Relaxed structures: P-3m1 PdTe2(0001) on Pm-3m BaSnO3(100)

6 cells of PdTe2(0001) on 5 of BaSnO3(100), with [11-20] along [010]; the film is strained by +1.7% and −2.2% in the plane and +0.6% along its normal. The learned potential PET-MAD placed the film on the substrate, for up to three pairs of terminations. DFT then relaxed up to 6 Å on each side of the interface, with the rest of the substrate held and the rest of the film rigid, and the same atoms of each slab alone.

The interface (25 Ba, 75 O, 18 Pd, 25 Sn and 36 Te atoms), relaxed in r2SCAN+rVV10:
179
Lattice="4.1233 0 0 0 20.6164 0 0 0 48" pbc="T T F"
O 2.059 2.06 6.758
O 2.059 6.183 6.758
O 2.059 10.307 6.758
O 2.059 14.43 6.758
O 2.059 18.553 6.758
Ba 0.001 -0.001 6.882
Ba 0.001 4.122 6.882
Ba 0.001 8.245 6.882
Ba 0.001 12.369 6.882
Ba 0.001 16.492 6.882
O 2.062 -0.002 8.819
O 0 2.06 8.819
Sn 2.061 2.059 8.797
O 2.062 4.122 8.819
O 0 6.183 8.819
Sn 2.061 6.183 8.797
O 2.062 8.245 8.819
O 0 10.307 8.819
Sn 2.061 10.306 8.797
O 2.062 12.368 8.819
O 0 14.43 8.819
Sn 2.061 14.429 8.797
O 2.062 16.491 8.819
O 0 18.553 8.819
Sn 2.061 18.552 8.797
O 2.061 2.062 10.868
Ba 4.121 4.12 10.897
O 2.061 6.185 10.868
Ba 4.121 8.244 10.897
O 2.061 10.309 10.868
Ba 4.121 12.367 10.897
O 2.061 14.432 10.868
Ba 4.121 16.49 10.897
O 2.061 18.555 10.868
Ba 4.121 20.614 10.897
O 2.062 0 12.931
O 0 2.062 12.931
Sn 2.062 2.062 12.931
O 2.062 4.123 12.931
O 0 6.185 12.931
Sn 2.062 6.185 12.931
O 2.062 8.246 12.931
O 0 10.308 12.931
Sn 2.062 10.308 12.931
O 2.062 12.37 12.931
O 0 14.431 12.931
Sn 2.062 14.431 12.931
O 2.062 16.493 12.931
O 0 18.555 12.931
Sn 2.062 18.555 12.931
Ba 0 0 14.993
O 2.062 2.062 14.993
Ba 0 4.123 14.993
O 2.062 6.185 14.993
Ba 0 8.246 14.993
O 2.062 10.308 14.993
Ba 0 12.37 14.993
O 2.062 14.431 14.993
Ba 0 16.493 14.993
O 2.062 18.555 14.993
O 2.062 0 17.055
O 0 2.062 17.055
Sn 2.062 2.062 17.055
O 2.062 4.123 17.055
O 0 6.185 17.055
Sn 2.062 6.185 17.055
O 2.062 8.246 17.055
O 0 10.308 17.055
Sn 2.062 10.308 17.055
O 2.062 12.37 17.055
O 0 14.431 17.055
Sn 2.062 14.431 17.055
O 2.062 16.493 17.055
O 0 18.555 17.055
Sn 2.062 18.555 17.055
Ba 0 0 19.116
O 2.062 2.062 19.116
Ba 0 4.123 19.116
O 2.062 6.185 19.116
Ba 0 8.246 19.116
O 2.062 10.308 19.116
Ba 0 12.37 19.116
O 2.062 14.431 19.116
Ba 0 16.493 19.116
O 2.062 18.555 19.116
O 2.062 0 21.186
O 0.001 2.062 21.191
Sn 2.063 2.057 21.181
O 2.062 4.119 21.188
O 0 6.18 21.169
Sn 2.062 6.186 21.16
O 2.062 8.249 21.166
O 0 10.302 21.183
Sn 2.062 10.306 21.172
O 2.061 12.361 21.169
Sn 2.06 14.429 21.156
O 4.122 14.433 21.158
O 2.061 16.499 21.179
O 0 18.56 21.189
Sn 2.062 18.558 21.18
O 2.062 6.218 23.205
O 2.063 10.285 23.244
O 2.057 14.414 23.191
O 2.064 2.048 23.257
Ba 0.001 4.107 23.261
Ba 0 8.273 23.266
Ba 4.121 12.343 23.261
Ba 4.121 16.502 23.258
O 2.063 18.568 23.256
Ba 0.002 20.614 23.305
O 2.062 4.171 25.212
Sn 2.062 6.198 25.208
O 0.002 10.305 25.232
Sn 2.055 14.413 25.194
O 2.058 16.442 25.215
O 0.004 2.079 25.287
Sn 2.065 2.065 25.294
O 0 6.175 25.323
O 2.062 8.216 25.329
Sn 2.062 10.309 25.286
O 2.058 12.392 25.253
O 4.115 14.427 25.256
O 0.002 18.542 25.303
Sn 2.063 18.543 25.29
O 2.064 -0.001 25.357
Te 0.058 0.122 28.135
Te 2.12 3.369 28.108
Te 0.063 7.062 28.091
Te 2.119 17.428 28.127
Te 2.126 10.46 28.239
Te 0.095 13.899 28.154
Pd 2.125 5.883 29.402
Pd 0.059 2.402 29.536
Pd 0.068 9.324 29.542
Pd 0.064 16.255 29.458
Pd 2.143 12.796 29.557
Pd 2.12 19.673 29.552
Te 0.063 4.786 30.799
Te 2.129 8.162 30.842
Te 2.128 15.122 30.841
Te 2.122 1.353 30.914
Te 0.081 11.671 30.939
Te 0.059 18.54 30.877
Te 0.064 0.235 33.294
Te 2.126 3.671 33.294
Te 0.064 7.107 33.294
Te 2.126 10.543 33.294
Te 0.064 13.979 33.294
Te 2.126 17.415 33.294
Pd 0.066 2.554 34.67
Pd 2.127 5.99 34.67
Pd 0.066 9.427 34.67
Pd 2.127 12.863 34.67
Pd 0.066 16.299 34.67
Pd 2.127 19.735 34.67
Te 2.13 1.437 36.045
Te 0.069 4.873 36.045
Te 2.13 8.309 36.045
Te 0.069 11.745 36.045
Te 2.13 15.182 36.045
Te 0.069 18.618 36.045
Te 0.063 0.333 38.508
Te 2.125 3.769 38.508
Te 0.063 7.205 38.508
Te 2.125 10.641 38.508
Te 0.063 14.078 38.508
Te 2.125 17.514 38.508
Pd 0.065 2.657 39.861
Pd 2.127 6.093 39.861
Pd 0.065 9.529 39.861
Pd 2.127 12.965 39.861
Pd 0.065 16.401 39.861
Pd 2.127 19.837 39.861
Te 2.128 1.546 41.237
Te 0.067 4.982 41.237
Te 2.128 8.418 41.237
Te 0.067 11.854 41.237
Te 2.128 15.29 41.237
Te 0.067 18.727 41.237

The strained slab of P-3m1 PdTe2(0001) alone (18 Pd and 36 Te atoms), relaxed in r2SCAN+rVV10:
54
Lattice="4.1233 0 0 0 20.6164 0 0 0 26.88" pbc="T T F"
Te 0.064 0.113 6.873
Te 2.125 3.548 6.874
Te 0.063 6.984 6.875
Te 2.125 10.421 6.875
Te 0.064 13.857 6.875
Te 2.124 17.294 6.875
Pd 0.064 2.437 8.248
Pd 2.124 5.871 8.25
Pd 0.064 9.308 8.25
Pd 2.125 12.746 8.249
Pd 0.062 16.181 8.249
Pd 2.126 19.619 8.249
Te 2.125 1.325 9.598
Te 0.062 4.758 9.599
Te 2.124 8.195 9.599
Te 0.062 11.631 9.597
Te 2.124 15.068 9.599
Te 0.063 18.505 9.598
Te 0.066 0.231 12.063
Te 2.127 3.667 12.063
Te 0.066 7.103 12.063
Te 2.127 10.539 12.063
Te 0.066 13.976 12.063
Te 2.127 17.412 12.063
Pd 0.067 2.551 13.439
Pd 2.129 5.987 13.439
Pd 0.067 9.423 13.439
Pd 2.129 12.859 13.439
Pd 0.067 16.295 13.439
Pd 2.129 19.731 13.439
Te 2.131 1.434 14.815
Te 0.07 4.87 14.815
Te 2.131 8.306 14.815
Te 0.07 11.742 14.815
Te 2.131 15.178 14.815
Te 0.07 18.614 14.815
Te 0.065 0.33 17.278
Te 2.126 3.766 17.278
Te 0.065 7.202 17.278
Te 2.126 10.638 17.278
Te 0.065 14.074 17.278
Te 2.126 17.51 17.278
Pd 0.066 2.653 18.631
Pd 2.128 6.089 18.631
Pd 0.066 9.525 18.631
Pd 2.128 12.961 18.631
Pd 0.066 16.398 18.631
Pd 2.128 19.834 18.631
Te 2.13 1.543 20.007
Te 0.068 4.979 20.007
Te 2.13 8.415 20.007
Te 0.068 11.851 20.007
Te 2.13 15.287 20.007
Te 0.068 18.723 20.007

The interface (25 Ba, 75 O, 18 Pd, 25 Sn and 36 Te atoms), relaxed in r2SCAN+rVV10:
179
Lattice="4.1233 0 0 0 20.6164 0 0 0 48" pbc="T T F"
O 2.064 -0.002 6.635
O 4.122 2.059 6.635
O 2.064 4.122 6.635
O 4.122 6.182 6.635
O 2.064 8.245 6.635
O 4.122 10.306 6.635
O 2.064 12.368 6.635
O 4.122 14.429 6.635
O 2.064 16.491 6.635
O 4.122 18.552 6.635
Sn 2.06 2.06 6.653
Sn 2.06 6.184 6.653
Sn 2.06 10.307 6.653
Sn 2.06 14.43 6.653
Sn 2.06 18.553 6.653
Ba 4.122 4.12 8.626
Ba 4.122 8.243 8.626
Ba 4.122 12.366 8.626
Ba 4.122 16.49 8.626
Ba 4.122 20.613 8.626
O 2.062 2.061 8.68
O 2.062 6.184 8.68
O 2.062 10.307 8.68
O 2.062 14.43 8.68
O 2.062 18.554 8.68
O 2.064 -0.002 10.736
O 0.001 2.061 10.736
Sn 2.062 2.06 10.742
O 2.064 4.122 10.736
O 0.001 6.184 10.736
Sn 2.062 6.183 10.742
O 2.064 8.245 10.736
O 0.001 10.308 10.736
Sn 2.062 10.306 10.742
O 2.064 12.368 10.736
O 0.001 14.431 10.736
Sn 2.062 14.43 10.742
O 2.064 16.491 10.736
O 0.001 18.554 10.736
Sn 2.062 18.553 10.742
Ba 0 0 12.796
O 2.062 2.062 12.796
Ba 0 4.123 12.796
O 2.062 6.185 12.796
Ba 0 8.246 12.796
O 2.062 10.308 12.796
Ba 0 12.37 12.796
O 2.062 14.431 12.796
Ba 0 16.493 12.796
O 2.062 18.555 12.796
O 2.062 0 14.858
O 0 2.062 14.858
Sn 2.062 2.062 14.858
O 2.062 4.123 14.858
O 0 6.185 14.858
Sn 2.062 6.185 14.858
O 2.062 8.246 14.858
O 0 10.308 14.858
Sn 2.062 10.308 14.858
O 2.062 12.37 14.858
O 0 14.431 14.858
Sn 2.062 14.431 14.858
O 2.062 16.493 14.858
O 0 18.555 14.858
Sn 2.062 18.555 14.858
Ba 0 0 16.919
O 2.062 2.062 16.919
Ba 0 4.123 16.919
O 2.062 6.185 16.919
Ba 0 8.246 16.919
O 2.062 10.308 16.919
Ba 0 12.37 16.919
O 2.062 14.431 16.919
Ba 0 16.493 16.919
O 2.062 18.555 16.919
O 2.062 0 18.981
O 0 2.062 18.981
Sn 2.062 2.062 18.981
O 2.062 4.123 18.981
O 0 6.185 18.981
Sn 2.062 6.185 18.981
O 2.062 8.246 18.981
O 0 10.308 18.981
Sn 2.062 10.308 18.981
O 2.062 12.37 18.981
O 0 14.431 18.981
Sn 2.062 14.431 18.981
O 2.062 16.493 18.981
O 0 18.555 18.981
Sn 2.062 18.555 18.981
Ba 0 0.018 21.028
O 2.062 2.046 21.026
Ba 0 4.123 21.017
O 2.062 6.199 21.025
Ba 0 8.229 21.027
O 2.062 10.37 21.044
Ba 0 12.347 21.021
Ba 0 16.512 21.021
O 2.062 18.488 21.045
O 2.062 14.436 21.064
O 2.062 4.122 23.039
O 0 2.046 23.056
Sn 2.062 2.059 23.096
O 0 6.198 23.051
Sn 2.061 6.186 23.095
O 2.061 8.252 23.053
O 0 10.346 23.057
Sn 2.061 10.29 23.11
Sn 2.062 14.429 23.121
O 0 18.511 23.059
Sn 2.062 18.575 23.108
O 2.062 20.61 23.051
O 2.062 12.419 23.168
O 2.062 16.439 23.191
O 0 14.434 23.274
Ba 0 4.124 24.994
Ba 4.122 0.064 25.114
O 2.062 2.048 25.113
O 2.062 6.192 25.111
Ba 4.122 8.186 25.1
O 2.061 10.321 25.122
Ba 0 12.232 25.08
Ba 0 16.649 25.079
O 2.062 18.544 25.118
O 2.063 14.377 25.461
Te 2.056 14.485 27.574
Te 4.114 10.788 28.238
Te 4.116 18.116 28.253
Te 2.053 0.791 28.383
Te 2.053 7.59 28.369
Te 4.114 4.164 28.494
Pd 4.115 13.318 29.159
Pd 2.054 16.875 29.424
Pd 2.053 9.908 29.709
Pd 2.053 3.067 29.821
Pd 4.115 6.514 29.775
Pd 4.115 20.286 29.769
Te 4.116 15.599 30.543
Te 2.052 12.395 30.713
Te 4.115 8.85 31.119
Te 2.054 19.107 31.101
Te 4.116 1.942 31.166
Te 2.054 5.408 31.155
Te 2.051 0.831 33.459
Te 4.112 4.268 33.459
Te 2.051 7.704 33.459
Te 4.112 11.14 33.459
Te 2.051 14.576 33.459
Te 4.112 18.012 33.459
Pd 2.052 3.151 34.835
Pd 4.114 6.587 34.835
Pd 2.052 10.023 34.835
Pd 4.114 13.459 34.835
Pd 2.052 16.895 34.835
Pd 4.114 20.331 34.835
Te 4.117 2.034 36.21
Te 2.055 5.47 36.21
Te 4.117 8.906 36.21
Te 2.055 12.342 36.21
Te 4.117 15.778 36.21
Te 2.055 19.214 36.21
Te 2.05 0.93 38.673
Te 4.111 4.366 38.673
Te 2.05 7.802 38.673
Te 4.111 11.238 38.673
Te 2.05 14.674 38.673
Te 4.111 18.11 38.673
Pd 2.051 3.253 40.026
Pd 4.113 6.689 40.026
Pd 2.051 10.126 40.026
Pd 4.113 13.562 40.026
Pd 2.051 16.998 40.026
Pd 4.113 20.434 40.026
Te 4.115 2.143 41.402
Te 2.053 5.579 41.402
Te 4.115 9.015 41.402
Te 2.053 12.451 41.402
Te 4.115 15.887 41.402
Te 2.053 19.323 41.402
